Relaxed surfaces of Fe5AlSi4 (P4/mmm)

Miller indices refer to the conventional cell with roughly a = 2.8 Å, c = 13.9 Å. A slab's termination, or an adsorbate's site, needn't be the most stable one. Unless it was free, the lattice is the bulk crystal's, which may come from another functional.

A (110) slab (6 Al, 30 Fe and 24 Si atoms), relaxed in r2SCAN:
60
Lattice="3.8798 0 0 0 13.7631 0 0 0 23.8395" pbc="T T F"
Si 1.94 4.049 7.048
Fe 0 5.349 7.01
Al 1.94 6.882 6.957
Fe 0 8.414 7.01
Si 1.94 9.714 7.048
Si 1.94 1.332 7.058
Fe 0 2.674 7.146
Fe 0 11.089 7.146
Si 1.94 12.431 7.058
Fe 0 0 7.181
Al 0 6.882 8.929
Si 0 1.366 9.033
Si 0 4.12 8.979
Fe 1.94 5.39 8.987
Fe 1.94 8.373 8.987
Si 0 9.643 8.979
Si 0 12.397 9.033
Fe 1.94 0 9.089
Fe 1.94 2.707 9.062
Fe 1.94 11.056 9.062
Si 1.94 4.135 10.946
Fe 0 5.39 10.932
Al 1.94 6.882 10.936
Fe 0 8.373 10.932
Si 1.94 9.628 10.946
Fe 0 0 10.97
Si 1.94 1.377 10.965
Fe 0 2.713 10.96
Fe 0 11.05 10.96
Si 1.94 12.386 10.965
Fe 1.94 0 12.87
Si 0 1.377 12.875
Fe 1.94 2.713 12.879
Si 0 4.135 12.893
Fe 1.94 5.39 12.907
Al 0 6.882 12.903
Fe 1.94 8.373 12.907
Si 0 9.628 12.893
Fe 1.94 11.05 12.879
Si 0 12.386 12.875
Fe 0 0 14.751
Si 1.94 1.366 14.806
Fe 0 2.707 14.778
Fe 0 11.056 14.778
Si 1.94 12.397 14.806
Si 1.94 4.12 14.86
Fe 0 5.39 14.853
Al 1.94 6.882 14.911
Fe 0 8.373 14.853
Si 1.94 9.643 14.86
Fe 1.94 0 16.658
Fe 1.94 2.674 16.693
Fe 1.94 11.089 16.693
Si 0 1.332 16.781
Si 0 4.049 16.792
Fe 1.94 5.349 16.829
Fe 1.94 8.414 16.829
Si 0 9.714 16.792
Si 0 12.431 16.781
Al 0 6.882 16.882

A (105) slab (6 Al, 30 Fe and 24 Si atoms), relaxed in r2SCAN:
60
Lattice="2.7434 0 0 0 19.4315 0 0 0 24.0398" pbc="T T F"
Fe 0 3.769 7.015
Al 1.372 5.863 6.981
Si 1.372 1.884 7.131
Fe 0 7.959 7.182
Si 1.372 9.818 7.15
Si 1.372 13.629 7.185
Si 1.372 17.451 7.183
Fe 0 19.357 7.203
Fe 0 11.722 7.268
Fe 0 15.531 7.273
Fe 0 1.877 9.031
Al 1.372 3.911 9.015
Si 1.372 7.832 9.033
Fe 0 5.964 9.105
Si 1.372 11.699 9.132
Si 1.372 19.425 9.105
Fe 0 9.782 9.168
Fe 0 13.616 9.195
Si 1.372 15.546 9.151
Fe 0 17.449 9.162
Al 1.372 1.973 11.033
Si 1.372 5.869 10.977
Fe 0 7.832 11.031
Si 1.372 9.75 11.046
Fe 0 19.367 10.983
Fe 0 4.009 11.065
Fe 0 11.688 11.078
Si 1.372 13.626 11.098
Fe 0 15.53 11.085
Si 1.372 17.498 11.102
Si 1.372 3.935 12.938
Si 1.372 7.807 12.941
Al 1.372 0.029 13.007
Fe 0 5.903 12.955
Fe 0 9.745 12.961
Si 1.372 11.683 12.994
Fe 0 13.601 13.009
Fe 0 17.424 12.974
Fe 0 2.066 13.057
Si 1.372 15.564 13.063
Fe 0 7.817 14.845
Si 1.372 2.008 14.935
Fe 0 3.985 14.878
Si 1.372 5.887 14.889
Si 1.372 9.734 14.908
Fe 0 11.651 14.872
Fe 0 15.469 14.935
Fe 0 0.125 15.009
Si 1.372 13.601 15.007
Al 1.372 17.523 15.025
Fe 0 2.077 16.837
Fe 0 5.902 16.767
Fe 0 9.711 16.771
Si 1.372 0.118 16.909
Si 1.372 3.982 16.857
Si 1.372 7.804 16.855
Si 1.372 11.615 16.889
Fe 0 13.475 16.858
Fe 0 17.664 17.025
Al 1.372 15.57 17.059

A (111) slab (6 Al, 30 Fe and 24 Si atoms), relaxed in r2SCAN with the first 22 atoms held:
60
Lattice="3.8798 0 0 1.9399 13.8991 0 0 0 25.4552" pbc="T T F"
Fe 1.94 4.51 10.702
Al 3.88 6.002 10.912
Fe 1.94 7.494 11.122
Si 3.88 8.732 11.297
Fe 1.94 10.148 11.496
Si 3.88 11.46 11.681
Fe 1.94 12.816 11.872
Si 1.94 0.273 12.063
Fe 3.88 1.585 12.248
Si 1.94 3.001 12.448
Fe 3.88 4.239 12.622
Al 1.94 5.731 12.833
Fe 3.88 7.223 13.043
Si 1.94 8.461 13.218
Fe 3.88 9.877 13.417
Si 1.94 11.189 13.602
Fe 3.88 12.545 13.793
Si 0 0.002 13.984
Fe 1.94 1.315 14.169
Si 3.88 2.73 14.369
Fe 1.94 3.968 14.543
Al 3.88 5.46 14.754
Al 3.88 6.566 7.053
Fe 1.94 8.131 7.261
Si 3.88 9.383 7.452
Fe 1.94 10.733 7.734
Si 3.88 12.069 7.837
Fe 1.94 13.383 8.131
Si 1.94 0.821 8.183
Fe 3.88 2.13 8.477
Si 1.94 3.493 8.519
Fe 3.88 4.728 8.753
Al 1.94 6.249 8.894
Fe 3.88 7.744 9.189
Si 1.94 9.021 9.369
Fe 3.88 10.407 9.622
Si 1.94 11.747 9.773
Fe 3.88 13.085 10.012
Si 3.88 0.544 10.155
Fe 1.94 1.86 10.371
Si 3.88 3.244 10.535
Fe 1.94 6.931 14.977
Si 3.88 8.192 15.16
Fe 1.94 9.596 15.289
Si 3.88 10.915 15.511
Fe 1.94 12.275 15.65
Si 3.88 13.604 15.883
Fe 3.88 1.049 16.038
Si 1.94 2.427 16.256
Fe 3.88 3.718 16.53
Al 1.94 5.174 16.754
Fe 3.88 6.696 16.926
Si 1.94 7.984 17.092
Fe 3.88 9.352 17.187
Si 1.94 10.661 17.47
Fe 3.88 11.996 17.536
Si 1.94 13.303 17.834
Fe 1.94 0.733 17.915
Si 3.88 2.061 18.209
Fe 1.94 3.242 18.338

A (112) slab (6 Al, 30 Fe and 24 Si atoms), relaxed in r2SCAN:
60
Lattice="3.8798 0 0 0 14.2995 0 0 0 26.3923" pbc="T T F"
Fe 0 8.228 7.253
Si 1.94 9.504 7.338
Fe 0 10.717 7.909
Si 1.94 12.022 8.178
Al 0 6.06 8.424
Fe 0 13.283 8.657
Fe 1.94 7.63 8.775
Si 1.94 0.307 8.899
Fe 0 1.557 9.366
Si 0 8.844 9.354
Si 1.94 2.894 9.564
Fe 1.94 10.141 9.727
Fe 0 4.081 9.932
Si 0 11.45 10.065
Al 1.94 5.548 10.265
Fe 1.94 12.728 10.479
Fe 0 6.989 10.729
Si 0 14.059 10.812
Si 1.94 8.204 11.083
Fe 1.94 1.028 11.204
Fe 0 9.583 11.539
Si 0 2.382 11.554
Fe 1.94 3.618 11.858
Si 1.94 10.88 11.905
Al 0 5.032 12.227
Fe 0 12.196 12.288
Fe 1.94 6.472 12.62
Si 1.94 13.526 12.653
Fe 0 0.51 13.037
Si 0 7.673 12.978
Si 1.94 1.889 13.415
Fe 1.94 9.053 13.355
Si 0 10.336 13.74
Fe 0 3.09 13.773
Fe 1.94 11.666 14.104
Al 1.94 4.531 14.165
Fe 0 5.944 14.535
Si 0 12.982 14.487
Si 1.94 7.18 14.838
Fe 1.94 14.278 14.853
Fe 0 8.534 15.188
Si 0 1.359 15.309
Si 1.94 9.803 15.58
Fe 1.94 2.573 15.663
Fe 0 11.134 15.913
Al 0 4.014 16.128
Si 1.94 12.412 16.327
Fe 1.94 5.482 16.46
Fe 0 13.721 16.666
Si 0 6.668 16.829
Si 1.94 0.719 17.038
Fe 1.94 8.006 17.026
Si 0 9.255 17.493
Fe 0 1.933 17.617
Fe 1.94 10.579 17.735
Al 1.94 3.503 17.968
Si 0 11.839 18.214
Fe 1.94 13.145 18.483
Si 0 0.058 19.054
Fe 1.94 1.334 19.14

A (111) slab (12 Al, 60 Fe and 48 Si atoms), relaxed in r2SCAN:
120
Lattice="3.8798 0 0 0 27.7983 0 0 0 25.6655" pbc="T T F"
Al 0 6.555 7.071
Fe 1.94 8.117 7.278
Fe 0 22.173 7.273
Si 1.94 23.358 7.414
Si 0 9.371 7.467
Fe 0 24.684 7.736
Fe 1.94 10.707 7.761
Si 0 12.034 7.846
Si 1.94 26.019 7.844
Fe 1.94 13.33 8.147
Si 1.94 0.869 8.211
Si 0 14.656 8.193
Fe 0 27.328 8.16
Fe 0 2.156 8.525
Si 1.94 3.503 8.542
Fe 1.94 15.971 8.462
Si 0 17.343 8.539
Fe 1.94 18.637 8.667
Fe 0 4.724 8.782
Al 0 20.188 8.823
Al 1.94 6.241 8.901
Fe 1.94 21.665 9.053
Fe 0 7.733 9.206
Si 1.94 9.003 9.39
Si 0 22.958 9.364
Fe 1.94 24.339 9.603
Fe 0 10.39 9.651
Si 1.94 11.726 9.802
Si 0 25.681 9.785
Fe 0 13.07 10.035
Fe 1.94 27.008 10.036
Si 0 0.571 10.198
Si 1.94 14.43 10.161
Fe 1.94 1.882 10.417
Fe 0 15.756 10.363
Si 1.94 17.166 10.466
Si 0 3.265 10.592
Fe 0 18.429 10.63
Fe 1.94 4.535 10.724
Al 1.94 19.899 10.783
Al 0 5.989 10.917
Fe 0 21.379 11.044
Fe 1.94 7.468 11.135
Si 1.94 22.619 11.207
Si 0 8.709 11.317
Fe 1.94 10.121 11.524
Fe 0 24.038 11.476
Si 0 11.446 11.707
Si 1.94 25.365 11.68
Fe 1.94 12.811 11.895
Fe 0 26.723 11.898
Si 1.94 0.29 12.095
Si 0 14.178 12.071
Fe 1.94 15.504 12.244
Fe 0 1.607 12.306
Si 0 16.919 12.414
Si 1.94 3.019 12.494
Fe 1.94 18.162 12.572
Fe 0 4.256 12.695
Al 0 19.631 12.783
Al 1.94 5.73 12.882
Fe 1.94 21.105 12.97
Fe 0 7.199 13.094
Si 0 22.343 13.172
Si 1.94 8.442 13.251
Fe 0 9.857 13.421
Fe 1.94 23.755 13.36
Si 1.94 11.183 13.595
Si 0 25.071 13.57
Fe 0 12.55 13.771
Fe 1.94 26.437 13.767
Si 1.94 13.915 13.958
Si 0 27.794 13.986
Fe 0 15.241 14.142
Fe 1.94 1.324 14.19
Si 1.94 16.652 14.348
Si 0 2.742 14.458
Fe 0 17.894 14.53
Fe 1.94 3.982 14.622
Al 1.94 19.373 14.749
Al 0 5.462 14.882
Fe 0 20.826 14.941
Fe 1.94 6.932 15.036
Si 1.94 22.096 15.073
Si 0 8.196 15.2
Fe 0 23.48 15.249
Fe 1.94 9.606 15.303
Si 0 10.931 15.504
Si 1.94 24.791 15.467
Fe 1.94 12.292 15.631
Fe 0 26.152 15.63
Si 0 13.636 15.863
Si 1.94 27.479 15.88
Fe 1.94 14.972 16.015
Fe 0 1.022 16.063
Si 1.94 2.403 16.301
Si 0 16.359 16.276
Fe 1.94 17.629 16.459
Fe 0 3.696 16.613
Al 1.94 5.174 16.843
Al 0 19.121 16.764
Fe 1.94 20.638 16.884
Fe 0 6.724 16.999
Si 1.94 8.018 17.126
Si 0 21.858 17.123
Fe 1.94 23.206 17.141
Fe 0 9.39 17.204
Si 1.94 10.706 17.472
Fe 0 12.031 17.519
Si 0 24.492 17.454
Fe 1.94 25.831 17.505
Si 1.94 13.327 17.82
Si 0 27.14 17.821
Fe 1.94 0.678 17.929
Fe 0 14.655 17.904
Si 1.94 15.991 18.199
Si 0 2.004 18.252
Fe 1.94 3.188 18.392
Fe 0 17.244 18.387
Al 1.94 18.807 18.595
